Relaxed structures from a DFT study of P substituting for Rh at the Σ3 (112)[1-10] symmetric tilt grain boundary in CsCl-type RhAl

They can include metastable forms and reference structures, such as a clean host or a free molecule. Learned potentials proposed many of the starting structures, and made any amorphous part.

A periodic cell (Al96PRh95), relaxed in r2SCAN with the first 24 atoms held:
192
Lattice="8.4246 5.159 0 -8.4246 5.159 0 0 0 29.5467" pbc="T T T"
Rh -2.107 2.631 0
Rh 2.106 2.631 0
Al -6.319 5.204 0
Al -2.106 5.204 0
Al 2.106 5.204 0
Al 6.318 5.204 0
Rh -2.106 7.79 0
Rh 2.106 7.79 0
Al 0 1.769 1.339
Al -4.212 6.928 1.339
Al 0 6.928 1.339
Al 4.212 6.928 1.339
Rh -4.213 4.329 1.374
Rh 0 4.329 1.374
Rh 4.213 4.329 1.374
Rh 0 9.488 1.374
Al 0 1.769 28.207
Rh -4.213 4.329 28.173
Rh 0 4.329 28.173
Rh 4.213 4.329 28.173
Al -4.212 6.928 28.207
Al 0 6.928 28.207
Al 4.212 6.928 28.207
Rh 0 9.488 28.173
Al -2.105 3.459 2.481
Al 2.107 3.459 2.48
Rh -6.318 6.053 2.51
Rh -2.105 6.053 2.51
Rh 2.107 6.052 2.509
Rh 6.32 6.052 2.509
Al -2.105 8.618 2.481
Al 2.107 8.618 2.482
Al 0.002 0.015 3.727
Al -4.211 5.175 3.726
Al 0.002 5.174 3.727
Al 4.214 5.177 3.725
Rh -4.211 2.593 3.77
Rh 0.001 2.588 3.775
Rh 4.214 2.589 3.773
Rh 0.002 7.747 3.775
Al -2.104 1.725 4.942
Al 2.109 1.723 4.945
Al -2.104 6.882 4.945
Al 2.109 6.884 4.943
Rh -6.317 4.309 4.956
Rh -2.103 4.308 4.955
Rh 2.108 4.307 4.952
Rh 6.322 4.306 4.953
Rh 0.004 0.856 6.174
Al -4.209 3.444 6.173
Al 0.004 3.442 6.175
Al 4.216 3.446 6.169
Rh -4.208 6.016 6.173
Rh 0.003 6.014 6.174
Rh 4.216 6.026 6.16
Al 0.004 8.6 6.175
Rh -2.098 2.573 7.386
Rh 2.111 2.573 7.386
Al -6.312 5.153 7.392
Al -2.103 5.153 7.392
Al 2.11 5.157 7.381
Al 6.324 5.157 7.381
Rh -2.101 7.731 7.387
Rh 2.107 7.732 7.385
Al 0.013 1.701 8.6
Rh -4.207 4.285 8.588
Rh 0.006 4.292 8.596
Rh 4.218 4.317 8.562
Al -4.207 6.866 8.589
Al -0.002 6.859 8.6
Al 4.218 6.869 8.595
Rh 0.006 9.45 8.596
Al -2.094 3.423 9.834
Al 2.116 3.426 9.822
Rh -6.298 5.989 9.828
Rh -2.115 5.99 9.829
Rh 2.112 5.999 9.819
Rh 6.326 5.999 9.818
Al -2.104 8.585 9.824
Al 2.107 8.582 9.833
Rh -4.206 7.738 10.948
Rh 0.022 2.547 10.987
Al 0.002 5.125 11.044
Al 4.22 5.136 11.036
Rh -0.008 7.706 10.986
Rh 4.219 7.726 10.999
Al 0.011 10.283 11.043
Al -4.205 5.147 11.067
Al -2.097 1.687 12.287
Al 2.149 1.682 12.305
Rh 2.114 4.243 12.271
Rh 6.326 4.244 12.272
Rh -6.307 4.255 12.266
Rh -2.104 4.254 12.268
Al -2.132 6.841 12.306
Al 2.111 6.846 12.287
Rh 0.015 0.823 13.387
Al -4.205 3.338 13.417
Al 0.006 3.373 13.424
Al 4.22 3.387 13.397
Rh 0.003 5.982 13.388
Rh 4.22 5.971 13.4
Al 0.01 8.532 13.424
P -4.2 6.006 13.767
Rh -2.112 2.543 14.78
Rh 2.078 2.562 14.803
Al -6.43 5.089 14.8
Al -1.974 5.089 14.801
Al 2.109 5.128 14.774
Al 6.333 5.129 14.773
Rh -2.057 7.722 14.806
Rh 2.132 7.702 14.78
Al -4.204 3.406 16.11
Al 0.011 3.412 16.124
Al 4.222 3.451 16.105
Rh -4.203 6.038 16.074
Al 0.008 8.57 16.125
Rh -0.01 0.858 16.165
Rh 0.028 6.016 16.166
Rh 4.221 6.01 16.156
Al -2.108 1.72 17.265
Al 2.107 1.718 17.259
Rh -6.305 4.29 17.287
Rh -2.105 4.29 17.286
Rh 2.116 4.286 17.301
Rh 6.325 4.287 17.3
Al -2.09 6.878 17.26
Al 2.124 6.879 17.266
Al -8.419 5.161 18.51
Al -4.205 5.155 18.502
Al 0.01 5.16 18.511
Al 4.22 5.16 18.508
Rh -4.205 7.727 18.529
Rh -4.205 2.59 18.554
Rh 0.004 2.587 18.556
Rh 0.011 7.746 18.558
Al -2.1 3.447 19.726
Al 2.114 3.444 19.722
Rh -6.311 6.021 19.73
Rh -2.101 6.02 19.729
Rh 2.115 6.024 19.737
Rh 6.323 6.023 19.736
Al -2.101 8.603 19.722
Al 2.113 8.606 19.726
Rh 4.218 4.305 20.945
Al -4.207 6.883 20.947
Al 0.006 1.724 20.953
Rh -4.207 4.31 20.955
Rh 0.005 4.31 20.953
Al 0.006 6.883 20.953
Al 4.218 6.883 20.953
Rh 0.006 9.47 20.954
Rh -2.102 2.589 22.165
Rh 2.111 2.588 22.162
Al -6.314 5.168 22.164
Al -2.101 5.169 22.163
Al 2.112 5.167 22.164
Al 6.323 5.167 22.163
Rh -2.102 7.747 22.161
Rh 2.111 7.748 22.165
Rh 0.003 0.867 23.373
Al -4.209 3.454 23.376
Al 0.004 3.453 23.375
Al 4.216 3.453 23.373
Rh -4.209 6.027 23.372
Rh 0.004 6.026 23.373
Rh 4.216 6.024 23.371
Al 0.003 8.613 23.375
Al -2.104 1.731 24.604
Al 2.109 1.731 24.604
Rh -6.316 4.315 24.594
Rh -2.104 4.316 24.594
Rh 2.109 4.315 24.593
Rh 6.321 4.315 24.593
Al -2.104 6.89 24.603
Al 2.109 6.89 24.604
Al 0.002 0.021 25.821
Rh -4.211 2.594 25.773
Rh 0.001 2.595 25.772
Rh 4.214 2.594 25.772
Al -4.211 5.18 25.821
Al 0.002 5.179 25.822
Al 4.215 5.18 25.821
Rh 0.002 7.753 25.772
Rh -6.318 6.055 27.037
Rh -2.105 6.056 27.037
Rh 2.107 6.055 27.037
Rh 6.32 6.055 27.037
Al -2.105 3.462 27.067
Al 2.107 3.462 27.067
Al -2.105 8.621 27.067
Al 2.107 8.621 27.067

A periodic cell (Al96PRh95), relaxed in r2SCAN with the first 24 atoms held:
192
Lattice="8.4246 5.159 0 -8.4246 5.159 0 0 0 29.5467" pbc="T T T"
Rh -2.107 2.631 0
Rh 2.106 2.631 0
Al -6.319 5.204 0
Al -2.106 5.204 0
Al 2.106 5.204 0
Al 6.318 5.204 0
Rh -2.106 7.79 0
Rh 2.106 7.79 0
Al 0 1.769 1.339
Al -4.212 6.928 1.339
Al 0 6.928 1.339
Al 4.212 6.928 1.339
Rh -4.213 4.329 1.374
Rh 0 4.329 1.374
Rh 4.213 4.329 1.374
Rh 0 9.488 1.374
Al 0 1.769 28.207
Rh -4.213 4.329 28.173
Rh 0 4.329 28.173
Rh 4.213 4.329 28.173
Al -4.212 6.928 28.207
Al 0 6.928 28.207
Al 4.212 6.928 28.207
Rh 0 9.488 28.173
Al -2.105 3.461 2.477
Al 2.107 3.461 2.477
Rh -6.317 6.054 2.506
Rh -2.105 6.055 2.506
Rh 2.107 6.054 2.507
Rh 6.32 6.054 2.507
Al -2.106 8.62 2.477
Al 2.107 8.62 2.477
Al 0.002 0.019 3.722
Al -4.21 5.178 3.722
Al 0.002 5.178 3.721
Al 4.215 5.178 3.722
Rh -4.211 2.592 3.77
Rh 0.002 2.592 3.77
Rh 4.213 2.592 3.771
Rh 0.002 7.752 3.77
Al -2.104 1.729 4.937
Al 2.109 1.728 4.937
Rh -6.316 4.312 4.947
Rh -2.103 4.315 4.944
Rh 2.109 4.312 4.948
Rh 6.321 4.313 4.947
Al -2.104 6.888 4.937
Al 2.109 6.887 4.937
Rh 0.005 0.863 6.167
Al -4.208 3.45 6.163
Al 0.004 3.45 6.163
Al 4.217 3.449 6.166
Rh -4.209 6.021 6.168
Rh 0.005 6.023 6.166
Rh 4.215 6.021 6.168
Al 0.003 8.608 6.165
Rh -2.101 2.59 7.367
Rh 2.112 2.583 7.375
Al -6.314 5.162 7.377
Al -2.101 5.162 7.372
Al 2.111 5.162 7.377
Al 6.323 5.164 7.372
Rh -2.102 7.742 7.374
Rh 2.112 7.743 7.374
Al 0.006 1.717 8.583
Rh -4.207 4.299 8.583
Rh 0.008 4.3 8.583
Rh 4.218 4.298 8.59
Al -4.206 6.875 8.589
Al 0.007 6.875 8.584
Al 4.218 6.877 8.585
Rh 0.005 9.461 8.585
Al -2.099 3.439 9.816
Al 2.116 3.43 9.813
Rh -6.311 6.012 9.805
Rh -2.098 6.008 9.794
Rh 2.113 6.013 9.803
Rh 6.323 6.026 9.78
Al -2.101 8.601 9.812
Al 2.111 8.593 9.815
Rh -4.2 2.573 10.989
Rh 0 2.564 10.985
Al -4.201 5.139 11.02
Al 0 5.142 11.022
Al 4.228 5.15 11.025
Rh -4.194 7.716 10.998
Rh 0.005 7.731 10.977
Al 0 10.306 11.027
Rh -6.306 4.27 12.238
Rh 2.104 4.258 12.217
Rh 6.337 4.277 12.232
Al -2.102 1.7 12.277
Al 2.08 1.697 12.282
Rh -2.098 4.273 12.261
Al -2.076 6.864 12.27
Al 2.123 6.861 12.276
Rh -0.015 0.802 13.399
Al -4.213 3.399 13.429
Al -0.001 3.386 13.423
Al 4.114 3.487 13.373
Rh -4.247 6.002 13.377
Rh 0.033 5.989 13.352
Rh 4.221 5.993 13.391
Al 0.027 8.537 13.39
Rh -2.119 2.534 14.773
Rh 2.019 2.551 14.774
Al -6.318 5.121 14.773
Al -1.967 5.073 14.773
Al 2.069 5.134 14.773
Al 6.295 5.102 14.773
P -2.887 7.355 14.773
Rh 2.081 7.712 14.773
Rh -0.015 0.803 16.148
Al -4.213 3.4 16.117
Al -0.002 3.387 16.124
Al 4.113 3.488 16.173
Rh -4.248 6.002 16.17
Rh 0.032 5.991 16.194
Rh 4.22 5.995 16.156
Al 0.027 8.538 16.157
Al -2.102 1.701 17.269
Al 2.079 1.697 17.265
Rh -6.307 4.27 17.308
Rh -2.098 4.274 17.285
Rh 2.103 4.258 17.329
Rh 6.336 4.277 17.314
Al -2.077 6.864 17.277
Al 2.123 6.861 17.27
Al -4.202 5.139 18.526
Al 0 5.143 18.524
Al 4.227 5.15 18.521
Rh -4.194 7.717 18.548
Al -0.001 10.306 18.519
Rh -4.201 2.574 18.558
Rh -0.001 2.565 18.561
Rh 0.004 7.731 18.569
Al -2.1 3.44 19.731
Al 2.115 3.43 19.733
Rh -6.311 6.012 19.742
Rh 2.113 6.014 19.743
Al -2.102 8.601 19.734
Al 2.11 8.594 19.731
Rh -2.099 6.009 19.752
Rh 6.323 6.026 19.766
Al 0.006 1.718 20.963
Rh -4.208 4.3 20.963
Rh 0.007 4.301 20.964
Rh 4.218 4.299 20.957
Al -4.207 6.875 20.958
Al 0.007 6.875 20.963
Al 4.217 6.877 20.962
Rh 0.005 9.461 20.962
Rh -2.101 2.59 22.18
Rh 2.111 2.583 22.172
Al -6.314 5.162 22.17
Al -2.101 5.162 22.175
Al 2.111 5.162 22.169
Al 6.322 5.164 22.174
Rh -2.102 7.743 22.173
Rh 2.111 7.743 22.172
Rh 0.005 0.863 23.38
Al -4.208 3.45 23.383
Al 0.003 3.45 23.383
Al 4.216 3.449 23.38
Rh -4.21 6.022 23.378
Rh 0.005 6.023 23.381
Rh 4.215 6.021 23.378
Al 0.003 8.609 23.381
Al -2.104 1.729 24.61
Al 2.109 1.728 24.609
Rh -6.316 4.312 24.599
Rh -2.103 4.315 24.603
Rh 2.109 4.312 24.599
Rh 6.321 4.313 24.6
Al -2.104 6.888 24.61
Al 2.109 6.887 24.609
Al 0.002 0.019 25.824
Rh -4.211 2.592 25.777
Rh 0.002 2.592 25.776
Rh 4.214 2.592 25.776
Al -4.21 5.178 25.824
Al 0.002 5.178 25.825
Al 4.215 5.178 25.824
Rh 0.002 7.752 25.777
Rh -6.317 6.054 27.04
Rh -2.105 6.055 27.041
Rh 2.107 6.054 27.039
Rh 6.32 6.054 27.04
Al -2.105 3.461 27.07
Al 2.107 3.461 27.069
Al -2.106 8.62 27.069
Al 2.107 8.62 27.069

A periodic cell (Al96PRh95), relaxed in r2SCAN with the first 24 atoms held:
192
Lattice="8.4246 5.159 0 -8.4246 5.159 0 0 0 29.5467" pbc="T T T"
Rh -2.107 2.631 0
Rh 2.106 2.631 0
Al -6.319 5.204 0
Al -2.106 5.204 0
Al 2.106 5.204 0
Al 6.318 5.204 0
Rh -2.106 7.79 0
Rh 2.106 7.79 0
Al 0 1.769 1.339
Al -4.212 6.928 1.339
Al 0 6.928 1.339
Al 4.212 6.928 1.339
Rh -4.213 4.329 1.374
Rh 0 4.329 1.374
Rh 4.213 4.329 1.374
Rh 0 9.488 1.374
Al 0 1.769 28.207
Rh -4.213 4.329 28.173
Rh 0 4.329 28.173
Rh 4.213 4.329 28.173
Al -4.212 6.928 28.207
Al 0 6.928 28.207
Al 4.212 6.928 28.207
Rh 0 9.488 28.173
Al -2.106 3.456 2.477
Al 2.107 3.454 2.479
Rh -6.318 6.047 2.507
Rh 2.107 6.047 2.507
Rh 6.319 6.048 2.506
Rh -2.105 6.05 2.505
Al -2.106 8.613 2.479
Al 2.106 8.612 2.478
Al 0.001 0.006 3.724
Al -4.211 5.167 3.723
Al 0.002 5.167 3.723
Al 4.214 5.165 3.724
Rh -4.213 2.58 3.769
Rh 0.003 2.58 3.769
Rh 4.213 2.58 3.772
Rh 0.001 7.739 3.772
Al -2.104 1.714 4.934
Al 2.108 1.709 4.94
Rh -6.319 4.293 4.948
Rh -2.104 4.304 4.936
Rh 2.11 4.293 4.948
Rh 6.32 4.295 4.947
Al -2.105 6.872 4.947
Al 2.108 6.868 4.94
Rh 0.001 0.838 6.166
Al -4.211 3.43 6.163
Al 0.003 3.43 6.163
Al 4.219 3.423 6.174
Rh -4.215 5.996 6.168
Rh 0.008 5.997 6.168
Rh 4.216 5.997 6.165
Al -0.002 8.582 6.175
Rh -2.103 2.58 7.342
Rh 2.107 2.551 7.375
Al -6.328 5.126 7.382
Al -2.102 5.144 7.38
Al 2.123 5.127 7.382
Al 6.322 5.134 7.375
Rh -2.103 7.708 7.38
Rh 2.113 7.711 7.375
Al -0.005 1.681 8.58
Rh -4.21 4.269 8.586
Rh 0.007 4.268 8.586
Rh 4.235 4.252 8.588
Al -4.217 6.834 8.589
Al 0.014 6.834 8.589
Al 4.225 6.84 8.58
Rh -0.015 9.411 8.59
Al -2.101 3.422 9.806
Al 2.109 3.389 9.814
Rh -6.357 5.948 9.792
Rh 2.154 5.948 9.792
Rh -2.102 5.992 9.811
Rh 6.323 6.013 9.752
Al 2.113 8.548 9.814
Al -2.101 8.585 9.908
Rh 0 2.533 10.988
Al -4.219 5.107 11.026
Al 0.017 5.107 11.026
Al 4.279 5.074 11.041
Rh -4.263 7.65 10.963
Rh 0.062 7.649 10.964
Rh 4.223 7.691 10.989
Al -0.056 10.234 11.042
Al -2.1 1.759 12.233
Rh 2.118 4.238 12.249
Rh -2.1 4.277 12.246
Al 2.069 1.65 12.29
Rh -6.319 4.239 12.25
Al 2.156 6.809 12.292
Al -2.1 6.924 12.259
P 6.325 4.409 12.873
Rh -0.076 0.773 13.405
Al 4.131 3.293 13.409
Al -4.208 3.359 13.422
Al 0.008 3.361 13.421
Rh 4.302 5.928 13.405
Rh -4.208 5.958 13.383
Rh 0.01 5.959 13.383
Al 0.092 8.453 13.409
Rh 2.109 2.548 14.781
Rh -2.098 2.601 14.78
Al -6.318 5.137 14.767
Al 2.121 5.138 14.766
Al -2.099 5.171 14.761
Rh 2.119 7.708 14.781
Rh -2.098 7.763 14.784
Al 6.326 5.263 15.075
Al -4.206 3.448 16.11
Al 0.008 3.446 16.11
Al 4.213 3.451 16.115
Rh -4.196 6.045 16.148
Rh -0.003 6.044 16.147
Al 0.013 8.609 16.114
Rh 0.028 0.885 16.193
Rh 4.199 6.046 16.192
Al 2.129 1.745 17.271
Al -2.099 1.764 17.299
Rh -6.305 4.306 17.296
Rh -2.1 4.314 17.293
Rh 2.106 4.307 17.295
Al -2.099 6.896 17.267
Al 2.096 6.904 17.271
Rh 6.324 4.292 17.35
Al 0.014 0.025 18.526
Al -4.205 5.186 18.505
Al 0.004 5.186 18.505
Al 4.21 5.185 18.526
Rh -4.208 2.616 18.566
Rh 0.008 2.616 18.566
Rh 4.217 2.608 18.563
Rh 0.006 7.767 18.562
Al -2.101 3.471 19.73
Al 2.111 3.47 19.73
Rh -6.311 6.045 19.742
Rh -2.101 6.042 19.741
Rh 2.109 6.045 19.741
Al 2.112 8.629 19.73
Rh 6.323 6.045 19.752
Al -2.101 8.62 19.755
Al 0.005 1.747 20.959
Rh -4.208 4.332 20.961
Rh 0.004 4.332 20.961
Rh 4.215 4.33 20.964
Al -4.208 6.903 20.959
Al 0.004 6.903 20.959
Al 4.216 6.906 20.959
Rh 0.006 9.489 20.964
Rh -2.102 2.607 22.172
Rh 2.11 2.607 22.171
Al -6.313 5.186 22.171
Al -2.103 5.185 22.17
Al 2.108 5.186 22.17
Al 6.322 5.186 22.174
Rh -2.102 7.764 22.176
Rh 2.11 7.766 22.171
Rh 0.004 0.882 23.379
Al -4.209 3.469 23.379
Al 0.003 3.469 23.379
Al 4.214 3.469 23.382
Rh -4.209 6.041 23.38
Rh 0.003 6.041 23.38
Rh 4.214 6.041 23.379
Al 0.004 8.628 23.382
Al -2.104 1.743 24.608
Al 2.108 1.743 24.608
Rh -6.316 4.327 24.599
Rh -2.104 4.327 24.599
Rh 2.108 4.327 24.599
Rh 6.321 4.327 24.6
Al -2.104 6.901 24.611
Al 2.108 6.902 24.609
Al 0.002 0.029 25.825
Rh -4.211 2.603 25.776
Rh 0.001 2.603 25.775
Rh 4.213 2.603 25.776
Al -4.21 5.188 25.825
Al 0.002 5.188 25.824
Al 4.214 5.188 25.825
Rh 0.002 7.762 25.776
Rh -6.318 6.06 27.04
Rh -2.105 6.06 27.04
Rh 2.107 6.06 27.04
Rh 6.319 6.06 27.039
Al -2.106 3.466 27.069
Al 2.107 3.467 27.069
Al -2.105 8.626 27.07
Al 2.107 8.626 27.07

A slab (Al96PRh95), relaxed in r2SCAN with the first 24 atoms held:
192
Lattice="8.4246 5.159 0 -8.4246 5.159 0 0 0 41.01" pbc="T T F"
Rh -4.213 4.344 18.525
Rh 0 4.344 18.525
Rh 4.213 4.344 18.525
Rh 0 9.503 18.525
Al 0 1.785 18.557
Al -4.212 6.944 18.557
Al 0 6.944 18.557
Al 4.212 6.944 18.557
Rh -2.107 2.648 19.896
Rh 2.106 2.648 19.896
Al -6.319 5.22 19.896
Al -2.106 5.22 19.896
Al 2.106 5.22 19.896
Al 6.318 5.22 19.896
Rh -2.106 7.807 19.896
Rh 2.106 7.807 19.896
Al 0 1.784 21.236
Al -4.212 6.943 21.236
Al 0 6.943 21.236
Al 4.212 6.943 21.236
Rh -4.213 4.344 21.27
Rh 0 4.344 21.27
Rh 4.213 4.344 21.27
Rh 0 9.503 21.27
Al 0.001 3.425 6.515
Al -0.016 8.584 6.516
Rh -0.027 0.838 6.604
Al 4.206 3.469 6.59
Al -4.219 3.633 6.561
Rh 0.015 5.996 6.605
Rh -4.218 6.085 6.589
Al 2.083 1.679 7.532
Al -2.095 6.838 7.532
Al -2.129 1.654 7.558
Rh -6.325 4.218 7.644
Rh -2.114 4.218 7.645
Al 2.116 6.813 7.559
Rh 2.12 4.249 7.678
Rh 6.291 4.249 7.679
Al 4.206 5.186 8.764
Rh 4.205 7.703 8.848
Rh -0.01 2.574 8.927
Rh 4.205 2.584 8.938
Al -4.219 5.183 8.868
Al -0.009 5.159 8.868
Al 8.42 5.159 8.868
Rh -0.004 7.733 8.928
Al -2.121 3.445 10.037
Al 2.108 8.604 10.037
Al 2.101 3.445 10.053
Rh -6.326 6.027 10.099
Rh -2.111 6.027 10.098
Rh 2.115 6.026 10.097
Rh 6.297 6.027 10.097
Al -2.113 8.604 10.054
Al -0.012 1.727 11.297
Rh -4.218 4.31 11.305
Rh -0.003 4.31 11.306
Rh 4.207 4.312 11.304
Al -4.217 6.889 11.306
Al 0.001 6.886 11.297
Al 4.207 6.892 11.281
Rh -0.009 9.47 11.307
Rh -2.114 2.607 12.516
Rh 2.099 2.603 12.523
Al -6.324 5.179 12.503
Al -2.11 5.179 12.503
Al 2.104 5.178 12.502
Al 6.31 5.178 12.502
Rh -2.109 7.762 12.523
Rh 2.104 7.766 12.516
Rh -0.006 0.881 13.723
Al -4.216 3.468 13.722
Al -0.005 3.467 13.722
Al 4.209 3.47 13.718
Rh -4.216 6.041 13.728
Rh -0.002 6.04 13.723
Rh 4.208 6.042 13.719
Al -0.003 8.626 13.722
Al -2.11 1.748 14.947
Al 2.103 1.748 14.95
Rh -6.321 4.333 14.944
Rh -2.109 4.333 14.944
Rh 2.104 4.333 14.944
Rh 6.315 4.334 14.945
Al -2.109 6.907 14.95
Al 2.104 6.907 14.947
Rh -4.214 2.61 16.123
Rh -0.003 2.61 16.123
Rh 4.21 2.612 16.125
Rh -0.002 7.769 16.123
Al -0.003 0.036 16.17
Al -4.215 5.196 16.171
Al -0.002 5.195 16.17
Al 4.21 5.196 16.168
Al -2.107 3.478 17.414
Al 2.105 3.478 17.413
Rh -6.32 6.071 17.387
Rh -2.107 6.071 17.387
Rh 2.105 6.071 17.387
Rh 6.317 6.071 17.387
Al -2.107 8.637 17.413
Al 2.105 8.637 17.414
Al -2.107 3.474 22.377
Al 2.105 3.474 22.376
Rh -6.32 6.067 22.407
Rh -2.107 6.067 22.407
Rh 2.105 6.068 22.406
Rh 6.318 6.068 22.406
Al -2.107 8.633 22.376
Al 2.105 8.633 22.377
Al -0.002 0.031 23.625
Al -4.215 5.189 23.624
Al -0.002 5.19 23.625
Al 4.21 5.19 23.623
Rh -4.215 2.605 23.671
Rh -0.002 2.605 23.672
Rh 4.21 2.605 23.671
Rh -0.002 7.764 23.672
Al -2.109 1.739 24.84
Al 2.103 1.738 24.84
Rh 6.315 4.323 24.85
Al -2.109 6.897 24.84
Al 2.103 6.898 24.841
Rh -6.322 4.322 24.853
Rh -2.109 4.322 24.852
Rh 2.103 4.322 24.85
Rh -0.004 0.875 26.073
Al -4.217 3.459 26.073
Al -0.004 3.46 26.075
Al 4.208 3.459 26.072
Rh -4.217 6.033 26.071
Rh -0.004 6.034 26.072
Rh 4.208 6.033 26.069
Al -0.005 8.618 26.075
Rh -2.111 2.59 27.283
Rh 2.102 2.588 27.28
Al -6.324 5.169 27.282
Al -2.111 5.17 27.282
Al 2.1 5.17 27.28
Al 6.314 5.169 27.28
Rh -2.112 7.747 27.28
Rh 2.101 7.749 27.283
Al -0.005 1.727 28.511
Rh -4.218 4.311 28.493
Rh -0.005 4.313 28.492
Rh 4.206 4.311 28.484
Al -4.218 6.883 28.51
Al -0.007 6.886 28.51
Al 4.206 6.882 28.5
Rh -0.008 9.473 28.493
Al -2.11 3.434 29.715
Al 2.1 3.432 29.71
Rh -6.328 6.009 29.708
Rh -2.11 6.009 29.709
Rh 2.101 6.016 29.704
Rh 6.309 6.016 29.704
Al -2.113 8.591 29.709
Al 2.097 8.593 29.715
Rh -0.005 2.582 30.907
Rh 4.205 2.579 30.903
Rh -0.011 7.741 30.907
Rh 4.205 7.722 30.914
Al 4.205 5.142 30.953
Al -4.22 5.158 30.961
Al 0 5.156 30.974
Al 8.409 5.157 30.974
Rh -6.345 4.261 32.109
Rh -2.096 4.261 32.109
Rh 2.111 4.278 32.093
Rh 6.297 4.278 32.092
Al -2.109 1.689 32.151
Al 2.094 1.705 32.15
Al 2.094 6.848 32.151
Al -2.112 6.864 32.15
Rh -4.221 5.966 33.335
Rh -0.015 0.803 33.356
Al -4.219 3.477 33.358
Rh 4.206 5.926 33.412
Rh -0.001 5.961 33.357
Al -0.014 3.391 33.524
Al 4.205 3.387 33.511
Al -0.002 8.551 33.526
Rh 2.099 2.536 34.424
Rh -2.115 7.694 34.423
Rh -2.204 2.502 34.468
Al -6.307 5.121 34.525
Al -2.136 5.122 34.525
Al 2.043 5.078 34.493
Al 6.368 5.077 34.495
Rh 2.191 7.663 34.467
P 4.205 7.325 35.479
